Relaxed crystal structures

Mn5Ru6Sb5 (I-4), relaxed in r2SCAN:
{"group": "I-4", "cell": {"a": 9.621, "c": 6.126}, "sites": [["Ru", "2a", 0, 0, 0], ["Ru", "2b", 0, 0, 0.5], ["Ru", "8g", 0.2073, 0.4069, 0.5037], ["Mn", "2c", 0, 0.5, 0.25], ["Mn", "8g", 0.2046, 0.8954, 0.2561], ["Sb", "2d", 0, 0.5, 0.75], ["Sb", "8g", 0.2047, 0.8965, 0.734]]}

Mn3Ir2Sb3 (Imm2), relaxed in r2SCAN:
{"group": "Imm2", "cell": {"a": 4.261, "b": 12.673, "c": 6.032}, "sites": [["Ir", "4d", 0, 0.3342, 0], ["Mn", "2b", 0, 0.5, 0.2726], ["Mn", "4d", 0, 0.1557, 0.2336], ["Sb", "2b", 0, 0.5, 0.7348], ["Sb", "4d", 0, 0.1633, 0.7537]]}

Mn9Rh2Te9 (P-3), relaxed in r2SCAN:
{"group": "P-3", "cell": {"a": 7.233, "c": 10.261}, "sites": [["Mn", "1a", 0, 0, 0], ["Mn", "2d", "1/3", "2/3", 0.9919], ["Mn", "6g", 0.3293, 0.0071, 0.3387], ["Te", "1b", 0, 0, 0.5], ["Te", "2d", "1/3", "2/3", 0.5126], ["Te", "6g", 0.6856, 0.0169, 0.1618], ["Rh", "2d", "1/3", "2/3", 0.249]]}

Mn3Ir7Si6 (R-3m), relaxed in r2SCAN:
{"group": "R-3m", "cell": {"a": 10.964, "c": 6.899}, "sites": [["Mn", "9d", 0.5, 0, 0.5], ["Ir", "3a", 0, 0, 0], ["Ir", "18g", 0.2526, 0, 0.5], ["Si", "18h", 0.0995, 0.9005, 0.2191]]}

Mn4Ir7Si6 (Im-3m), relaxed in r2SCAN:
{"group": "Im-3m", "cell": {"a": 7.874}, "sites": [["Mn", "8c", 0.25, 0.25, 0.25], ["Ir", "2a", 0, 0, 0], ["Ir", "12d", 0.25, 0, 0.5], ["Si", "12e", 0.3115, 0, 0]]}

Mn13Pt6Sb13 (R3), relaxed in r2SCAN:
{"group": "R3", "cell": {"a": 15.222, "c": 10.306}, "sites": [["Mn", "3a", 0, 0, 0], ["Mn", "9b", 0.2312, 0.9145, -0.0248], ["Mn", "9b", 0.4625, 0.8491, -0.0411], ["Mn", "9b", 0.9335, 0.694, -0.0169], ["Mn", "9b", 0.611, 0.471, -0.0323], ["Sb", "3a", 0, 0, 0.4538], ["Sb", "9b", 0.2385, 0.9333, 0.4628], ["Sb", "9b", 0.4684, 0.8546, 0.4783], ["Sb", "9b", 0.9154, 0.6837, 0.4701], ["Sb", "9b", 0.6143, 0.4603, 0.49], ["Pt", "9b", 0.4623, 0.8473, 0.2198], ["Pt", "9b", 0.6154, 0.4639, 0.2297]]}

MnIr2Be (Fm-3m), relaxed in r2SCAN:
{"group": "Fm-3m", "cell": {"a": 5.822}, "sites": [["Mn", "4a", 0, 0, 0], ["Be", "4b", 0.5, 0.5, 0.5], ["Ir", "8c", 0.25, 0.25, 0.25]]}

TiMnOs2 (Fm-3m), relaxed in r2SCAN:
{"group": "Fm-3m", "cell": {"a": 6.087}, "sites": [["Mn", "4a", 0, 0, 0], ["Ti", "4b", 0.5, 0.5, 0.5], ["Os", "8c", 0.25, 0.25, 0.25]]}

MnCoOsAl (F-43m), relaxed in r2SCAN:
{"group": "F-43m", "cell": {"a": 5.875}, "sites": [["Mn", "4a", 0, 0, 0], ["Al", "4b", 0.5, 0.5, 0.5], ["Os", "4c", 0.25, 0.25, 0.25], ["Co", "4d", 0.75, 0.75, 0.75]]}
